Relaxed structures from a DFT study of these cases:
- interstitial Al in Zr4Al3 (P6/mmm)
- interstitial Zr in Zr4Al3 (P6/mmm)
- Al on Zr's site in Zr4Al3 (P6/mmm)
- Zr on Al's site in Zr4Al3 (P6/mmm)
- Zr vacancy in Zr4Al3 (P6/mmm)
- Al vacancy in Zr4Al3 (P6/mmm)

They can include metastable forms and reference structures, such as a clean host or a free molecule. Learned potentials proposed many of the starting structures, and made any amorphous part.

A periodic cell (Al80Zr109), relaxed in r2SCAN:
189
Lattice="0 0 16.1512 16.3255 0 0 -8.1627 14.1383 0" pbc="T T T"
Al 8.162 0 0
Zr -1.36 2.356 0
Al 1.417 2.354 0
Al 4.086 2.353 0
Al 6.802 2.356 0
Al 9.518 2.36 0
Al 12.188 2.359 0
Al 5.442 4.713 0
Al 10.856 4.729 0
Al 0.026 4.763 0
Al -4.095 7.092 0
Al -1.36 7.101 0
Al 1.36 7.075 0
Al 4.082 7.069 0
Al 6.801 7.068 0
Al 9.516 7.071 0
Al -2.719 9.433 0
Al 2.721 9.426 0
Al 8.16 9.418 0
Al 6.802 11.75 0
Al -6.789 11.759 0
Al -4.074 11.78 0
Al -1.359 11.783 0
Al 1.36 11.782 0
Al 4.082 11.776 0
Al -5.414 14.122 0
Al 5.416 14.089 0
Zr 2.746 4.727 1.409
Zr 8.151 4.715 1.403
Zr -2.759 4.779 1.403
Zr -5.442 9.426 1.403
Zr 0.003 9.436 1.403
Zr 5.438 9.415 1.403
Zr -8.124 14.072 1.403
Zr -2.71 14.136 1.403
Zr 2.696 14.124 1.409
Zr 2.737 1.564 2.7
Zr 8.162 1.573 2.695
Zr 13.586 1.56 2.713
Zr 5.442 3.14 2.695
Zr 10.867 3.149 2.7
Zr 0.018 3.152 2.713
Zr 0.002 6.301 2.7
Zr 5.442 6.284 2.694
Zr 10.881 6.286 2.695
Zr -2.722 7.858 2.695
Zr 2.719 7.856 2.695
Zr 8.161 7.853 2.695
Zr -2.719 10.998 2.695
Zr 2.723 10.995 2.695
Zr 8.164 10.993 2.695
Zr 5.44 12.55 2.7
Zr -5.44 12.565 2.695
Zr 0 12.567 2.694
Zr 5.443 0 3.984
Zr 10.892 0.005 3.981
Zr -2.724 4.718 3.989
Zr 2.713 4.708 3.981
Zr 8.161 4.713 3.984
Zr -5.442 9.426 3.98
Zr 0.001 9.427 3.984
Zr 5.441 9.424 3.984
Zr -8.16 14.133 3.989
Al 8.164 0 5.384
Al -1.36 2.356 5.39
Al 1.363 2.355 5.387
Al 4.083 2.356 5.386
Al 6.802 2.356 5.386
Al 9.522 2.357 5.386
Al 12.242 2.358 5.387
Al 0 4.716 5.387
Al 5.44 4.712 5.384
Al 10.882 4.715 5.386
Al -4.083 7.071 5.385
Al -1.362 7.071 5.386
Al 1.36 7.071 5.386
Al 4.08 7.068 5.384
Al 6.801 7.068 5.386
Al 9.522 7.069 5.386
Al -2.72 9.427 5.386
Al 2.721 9.426 5.386
Al 8.162 9.424 5.386
Al -6.801 11.78 5.385
Al -4.08 11.782 5.386
Al -1.359 11.783 5.386
Al 1.362 11.783 5.384
Al 4.081 11.78 5.386
Al 6.804 11.78 5.386
Al -5.44 14.136 5.386
Al 5.442 14.135 5.387
Zr 0 0 6.786
Zr 5.443 -0.001 6.787
Zr 10.883 -0.001 6.787
Zr -2.721 4.713 6.786
Zr 2.722 4.713 6.787
Zr 8.162 4.713 6.787
Zr -5.442 9.426 6.785
Zr 0 9.427 6.787
Zr 5.442 9.424 6.787
Zr 2.722 1.571 8.076
Zr 8.163 1.572 8.076
Zr 13.604 1.571 8.076
Zr 0.001 3.142 8.076
Zr 5.442 3.14 8.076
Zr 10.883 3.141 8.076
Zr 0.001 6.284 8.076
Zr 5.441 6.283 8.076
Zr 10.883 6.285 8.076
Zr -2.722 7.856 8.076
Zr 2.72 7.855 8.076
Zr 8.163 7.855 8.076
Zr -2.721 10.996 8.076
Zr 2.722 10.996 8.076
Zr 8.164 10.995 8.076
Zr -5.441 12.566 8.076
Zr 0.001 12.568 8.076
Zr 5.441 12.567 8.076
Zr 0 0 9.365
Zr 5.443 -0.001 9.364
Zr 10.883 -0.001 9.364
Zr -2.721 4.713 9.365
Zr 2.722 4.713 9.364
Zr 8.162 4.713 9.364
Zr -5.442 9.426 9.366
Zr 0 9.427 9.364
Zr 5.442 9.424 9.364
Al 8.164 0 10.767
Al -1.36 2.356 10.762
Al 1.363 2.355 10.764
Al 4.083 2.356 10.766
Al 6.802 2.356 10.766
Al 9.522 2.357 10.766
Al 12.242 2.358 10.764
Al 0 4.716 10.764
Al 5.44 4.712 10.767
Al 10.882 4.715 10.766
Al -4.083 7.071 10.766
Al -1.362 7.071 10.766
Al 1.36 7.071 10.766
Al 4.08 7.068 10.767
Al 6.801 7.068 10.765
Al 9.522 7.069 10.766
Al -2.72 9.427 10.766
Al 2.721 9.426 10.766
Al 8.162 9.424 10.766
Al -6.801 11.78 10.766
Al -4.08 11.782 10.766
Al -1.359 11.783 10.765
Al 1.362 11.783 10.767
Al 4.081 11.78 10.766
Al 6.804 11.78 10.766
Al -5.44 14.136 10.766
Al 5.442 14.135 10.764
Zr 5.443 0 12.167
Zr 10.892 0.005 12.17
Zr -2.724 4.718 12.163
Zr 2.713 4.708 12.17
Zr 8.161 4.713 12.167
Zr -5.442 9.426 12.171
Zr 0.001 9.427 12.167
Zr 5.441 9.424 12.167
Zr -8.16 14.133 12.163
Zr 13.586 1.56 13.438
Zr 0.018 3.152 13.438
Zr 2.737 1.564 13.451
Zr 8.162 1.573 13.456
Zr 5.442 3.14 13.456
Zr 10.867 3.149 13.451
Zr 0.002 6.301 13.451
Zr 5.442 6.284 13.457
Zr 10.881 6.286 13.456
Zr -2.722 7.858 13.456
Zr 2.719 7.856 13.456
Zr 8.161 7.853 13.456
Zr -2.719 10.998 13.456
Zr 2.723 10.995 13.456
Zr 8.164 10.993 13.456
Zr 5.44 12.55 13.451
Zr -5.44 12.565 13.456
Zr 0 12.567 13.457
Zr 2.746 4.727 14.743
Zr 8.151 4.715 14.748
Zr -2.759 4.779 14.749
Zr -5.442 9.426 14.749
Zr 0.003 9.436 14.748
Zr 5.438 9.415 14.748
Zr -8.124 14.072 14.749
Zr -2.71 14.136 14.748
Zr 2.696 14.124 14.743

A periodic cell (Al82Zr107), relaxed in r2SCAN:
189
Lattice="0 0 16.1512 16.3255 0 0 -8.1627 14.1383 0" pbc="T T T"
Al 8.163 0 0.008
Al 6.801 2.355 0.004
Al 9.524 2.355 0.004
Al 5.44 4.712 0.004
Al 10.885 4.712 0.004
Al -4.081 7.069 0.008
Al -1.361 7.068 0.004
Al 1.361 7.068 0.004
Al 4.081 7.069 0.008
Al 6.802 7.071 0.004
Al 9.523 7.071 0.004
Al -2.722 9.426 0.004
Al 2.722 9.426 0.004
Al -1.362 11.783 0.004
Al 1.362 11.783 0.004
Zr 5.416 0 1.393
Zr 10.91 0 1.393
Zr -2.708 4.69 1.393
Zr 2.708 4.69 1.393
Zr 8.163 4.713 1.404
Zr -5.455 9.448 1.393
Zr 0 9.426 1.404
Zr 5.455 9.448 1.393
Al 0 0 1.454
Zr 2.692 1.554 2.682
Zr 8.163 1.571 2.69
Zr 13.634 1.554 2.682
Zr 0 3.108 2.682
Zr 5.429 3.134 2.688
Zr 10.896 3.134 2.688
Zr 0 6.269 2.688
Zr 5.442 6.284 2.69
Zr 10.883 6.284 2.69
Zr -2.721 7.855 2.69
Zr 2.721 7.855 2.69
Zr 8.163 7.869 2.688
Zr -2.734 11.004 2.688
Zr 2.734 11.004 2.688
Zr 8.163 11.03 2.682
Zr -5.471 12.584 2.682
Zr 0 12.567 2.69
Zr 5.471 12.584 2.682
Zr 5.432 0 3.973
Zr 10.893 0 3.973
Zr -2.716 4.704 3.973
Zr 2.716 4.704 3.973
Zr 8.163 4.713 3.981
Zr -5.447 9.434 3.973
Zr 0 9.426 3.981
Zr 5.447 9.434 3.973
Zr 0 0 4.085
Al 2.716 0 5.396
Al 8.163 0 5.381
Al 13.61 0 5.396
Al -1.358 2.352 5.396
Al 1.358 2.352 5.396
Al 4.078 2.354 5.378
Al 6.801 2.355 5.38
Al 9.525 2.355 5.38
Al 12.248 2.354 5.378
Al 0 4.709 5.378
Al 5.44 4.712 5.38
Al 10.885 4.712 5.38
Al -4.081 7.069 5.381
Al -1.361 7.067 5.38
Al 1.361 7.067 5.38
Al 4.081 7.069 5.381
Al 6.802 7.071 5.38
Al 9.524 7.071 5.38
Al -2.723 9.426 5.38
Al 2.723 9.426 5.38
Al 8.163 9.43 5.378
Al -6.805 11.786 5.396
Al -4.085 11.784 5.378
Al -1.362 11.783 5.38
Al 1.362 11.783 5.38
Al 4.085 11.784 5.378
Al 6.805 11.786 5.396
Zr 0 0 6.839
Zr 5.437 0 6.783
Zr 10.889 0 6.783
Zr -2.718 4.708 6.783
Zr 2.718 4.708 6.783
Zr 8.163 4.713 6.784
Zr -5.444 9.43 6.783
Zr 0 9.426 6.784
Zr 5.444 9.43 6.783
Zr 2.727 1.574 8.085
Zr 8.163 1.57 8.074
Zr 13.598 1.574 8.085
Zr 0 3.149 8.085
Zr 5.443 3.143 8.075
Zr 10.882 3.143 8.075
Zr 0 6.285 8.075
Zr 5.441 6.284 8.074
Zr 10.884 6.284 8.074
Zr -2.721 7.854 8.074
Zr 2.721 7.854 8.074
Zr 8.163 7.853 8.075
Zr -2.72 10.996 8.075
Zr 2.72 10.996 8.075
Zr 8.163 10.989 8.085
Zr -5.436 12.564 8.085
Zr 0 12.568 8.074
Zr 5.436 12.564 8.085
Zr 0 0 9.381
Zr 5.442 0 9.367
Zr 10.884 0 9.367
Zr -2.721 4.713 9.367
Zr 2.721 4.713 9.367
Zr 8.163 4.713 9.364
Zr -5.442 9.425 9.367
Zr 0 9.426 9.364
Zr 5.442 9.425 9.367
Al 2.721 0 10.777
Al 8.163 0 10.767
Al 13.605 0 10.777
Al -1.36 2.356 10.777
Al 1.36 2.356 10.777
Al 4.082 2.357 10.772
Al 6.802 2.357 10.769
Al 9.523 2.357 10.769
Al 12.244 2.357 10.772
Al 0 4.713 10.772
Al 5.442 4.713 10.769
Al 10.884 4.713 10.769
Al -4.081 7.069 10.767
Al -1.36 7.069 10.769
Al 1.36 7.069 10.769
Al 4.081 7.069 10.767
Al 6.803 7.069 10.769
Al 9.523 7.069 10.769
Al -2.721 9.426 10.769
Al 2.721 9.426 10.769
Al 8.163 9.425 10.772
Al -6.802 11.782 10.777
Al -4.081 11.782 10.772
Al -1.361 11.782 10.769
Al 1.361 11.782 10.769
Al 4.081 11.782 10.772
Al 6.802 11.782 10.777
Zr 0 0 12.181
Zr 5.439 0 12.17
Zr 10.886 0 12.17
Zr -2.72 4.71 12.17
Zr 2.72 4.71 12.17
Zr 8.163 4.713 12.17
Zr -5.443 9.428 12.17
Zr 0 9.426 12.17
Zr 5.443 9.428 12.17
Zr 2.713 1.567 13.476
Zr 8.163 1.573 13.46
Zr 13.612 1.567 13.476
Zr 0 3.133 13.476
Zr 5.442 3.142 13.462
Zr 10.884 3.142 13.462
Zr 0 6.284 13.462
Zr 5.443 6.283 13.46
Zr 10.882 6.283 13.46
Zr -2.719 7.855 13.46
Zr 2.719 7.855 13.46
Zr 8.163 7.855 13.462
Zr -2.721 10.996 13.462
Zr 2.721 10.996 13.462
Zr 8.163 11.005 13.476
Zr -5.449 12.572 13.476
Zr 0 12.566 13.46
Zr 5.449 12.572 13.476
Zr 5.456 0 14.744
Zr 10.869 0 14.744
Zr -2.728 4.725 14.744
Zr 2.728 4.725 14.744
Zr -5.434 9.413 14.744
Zr 5.434 9.413 14.744
Zr 0 0 14.807
Zr 8.163 4.713 14.751
Zr 0 9.426 14.751
Al 2.721 0 16.127
Al 13.605 0 16.127
Al -1.36 2.356 16.127
Al 1.36 2.356 16.127
Al 4.073 2.352 16.147
Al 12.252 2.352 16.147
Al 0 4.703 16.147
Al 8.163 9.435 16.147
Al -6.802 11.782 16.127
Al -4.089 11.787 16.147
Al 4.089 11.787 16.147
Al 6.802 11.782 16.127

A periodic cell (Al82Zr107), relaxed in r2SCAN:
189
Lattice="0 0 16.1512 16.3255 0 0 -8.1627 14.1383 0" pbc="T T T"
Al 2.716 0.006 0.003
Al 8.163 0 0.005
Al 13.61 0.006 0.003
Al 4.073 2.358 0.003
Al 6.799 2.358 0.004
Al 9.526 2.358 0.004
Al 12.252 2.358 0.003
Al 5.434 4.711 0.005
Al 10.892 4.711 0.005
Al -4.076 7.063 0.005
Al -1.357 7.061 0.003
Al 1.357 7.061 0.003
Al 4.076 7.063 0.005
Al 6.8 7.068 0.006
Al 9.526 7.068 0.006
Al -2.721 9.422 0.004
Al 2.721 9.422 0.004
Al 8.163 9.428 0.006
Al -6.805 11.79 0.005
Al -4.085 11.784 0.004
Al -1.361 11.782 0.005
Al 1.361 11.782 0.005
Al 4.085 11.784 0.004
Al 6.805 11.79 0.005
Zr 0 0.041 1.403
Zr 5.428 0.008 1.407
Zr 10.897 0.008 1.407
Zr -2.686 4.692 1.403
Zr 2.686 4.692 1.403
Zr 8.163 4.712 1.404
Zr -5.441 9.426 1.404
Zr 0 9.41 1.407
Zr 5.441 9.426 1.404
Zr 2.705 1.58 2.692
Zr 8.163 1.572 2.692
Zr 13.621 1.58 2.692
Al 0 3.142 2.692
Zr 5.423 3.138 2.692
Zr 10.903 3.138 2.692
Zr 0 6.265 2.692
Zr 5.428 6.275 2.692
Zr 10.898 6.275 2.692
Zr -2.708 7.84 2.692
Zr 2.708 7.84 2.692
Zr 8.163 7.855 2.692
Zr -2.722 10.996 2.692
Zr 2.722 10.996 2.692
Zr 8.163 11.013 2.692
Zr -5.448 12.586 2.692
Zr 0 12.567 2.692
Zr 5.448 12.586 2.692
Zr 0 0.041 3.98
Zr 5.428 0.008 3.977
Zr 10.897 0.008 3.977
Zr -2.686 4.692 3.98
Zr 2.686 4.692 3.98
Zr 8.163 4.712 3.979
Zr -5.441 9.426 3.979
Zr 0 9.41 3.977
Zr 5.441 9.426 3.979
Al 2.716 0.006 5.381
Al 8.163 0 5.379
Al 13.61 0.006 5.381
Al 1.369 2.351 5.436
Al 4.073 2.358 5.381
Al 6.799 2.358 5.379
Al 9.526 2.358 5.379
Al 12.252 2.358 5.381
Al 14.956 2.351 5.436
Al 0 4.723 5.436
Al 5.434 4.711 5.379
Al 10.892 4.711 5.379
Al -4.076 7.063 5.379
Al -1.357 7.061 5.381
Al 1.357 7.061 5.381
Al 4.076 7.063 5.379
Al 6.8 7.068 5.377
Al 9.526 7.068 5.377
Al -2.721 9.422 5.379
Al 2.721 9.422 5.379
Al 8.163 9.428 5.377
Al -6.805 11.79 5.379
Al -4.085 11.784 5.379
Al -1.361 11.782 5.379
Al 1.361 11.782 5.379
Al 4.085 11.784 5.379
Al 6.805 11.79 5.379
Zr 0 0.003 6.785
Zr 5.437 0.003 6.781
Zr 10.889 0.003 6.781
Zr -2.719 4.711 6.785
Zr 2.719 4.711 6.785
Zr 8.163 4.714 6.782
Zr 0 9.42 6.781
Zr 5.443 9.425 6.782
Zr 10.882 9.425 6.782
Zr 2.73 1.566 8.09
Zr 8.163 1.569 8.072
Zr 13.596 1.566 8.09
Zr 0 3.142 8.064
Zr 5.443 3.144 8.075
Zr 10.883 3.144 8.075
Zr 0 6.294 8.09
Zr 5.442 6.284 8.073
Zr 10.883 6.284 8.073
Zr -2.723 7.855 8.075
Zr 2.723 7.855 8.075
Zr 8.163 7.855 8.074
Zr -2.72 10.997 8.072
Zr 2.72 10.997 8.072
Zr 8.163 10.996 8.073
Zr -5.443 12.566 8.075
Zr 0 12.567 8.071
Zr 5.443 12.566 8.075
Zr 0 -0.001 9.368
Zr 5.443 -0.001 9.363
Zr 10.882 -0.001 9.363
Zr -2.722 4.713 9.368
Zr 2.722 4.713 9.368
Zr 8.163 4.713 9.363
Zr -5.442 9.426 9.363
Zr 0 9.427 9.363
Zr 5.442 9.426 9.363
Al 8.163 0 10.767
Al -1.36 2.356 10.767
Al 1.36 2.356 10.767
Al 4.084 2.357 10.767
Al 6.803 2.356 10.767
Al 9.522 2.356 10.767
Al 12.242 2.357 10.767
Al 0 4.713 10.767
Al 5.443 4.713 10.767
Al 10.882 4.713 10.767
Al -4.082 7.07 10.767
Al -1.362 7.071 10.767
Al 1.362 7.071 10.767
Al 4.082 7.07 10.767
Al 6.802 7.069 10.767
Al 9.523 7.069 10.767
Al -2.721 9.426 10.767
Al 2.721 9.426 10.767
Al 8.163 9.425 10.767
Al -6.802 11.781 10.767
Al -4.081 11.781 10.767
Al -1.36 11.782 10.767
Al 1.36 11.782 10.767
Al 4.081 11.781 10.767
Al 6.802 11.781 10.767
Al -5.441 14.136 10.767
Al 5.441 14.136 10.767
Zr 0 -0.001 12.167
Zr 5.443 -0.001 12.172
Zr 10.882 -0.001 12.172
Zr -2.722 4.713 12.167
Zr 2.722 4.713 12.167
Zr 8.163 4.713 12.172
Zr -5.442 9.426 12.172
Zr 0 9.427 12.172
Zr 5.442 9.426 12.172
Zr 2.73 1.566 13.445
Zr 13.596 1.566 13.445
Zr 0 6.294 13.445
Zr 8.163 1.569 13.463
Zr 0 3.142 13.471
Zr 5.443 3.144 13.46
Zr 10.883 3.144 13.46
Zr 5.442 6.284 13.462
Zr 10.883 6.284 13.462
Zr -2.723 7.855 13.46
Zr 2.723 7.855 13.46
Zr 8.163 7.855 13.461
Zr -2.72 10.997 13.463
Zr 2.72 10.997 13.463
Zr 8.163 10.996 13.462
Zr -5.443 12.566 13.46
Zr 0 12.567 13.464
Zr 5.443 12.566 13.46
Zr 0 0.003 14.75
Zr 5.437 0.003 14.754
Zr 10.889 0.003 14.754
Zr -2.719 4.711 14.75
Zr 2.719 4.711 14.75
Zr 8.163 4.714 14.752
Zr 0 9.42 14.754
Zr 5.443 9.425 14.752
Zr 10.882 9.425 14.752
Al 1.369 2.351 16.099
Al 14.956 2.351 16.099
Al 0 4.723 16.099
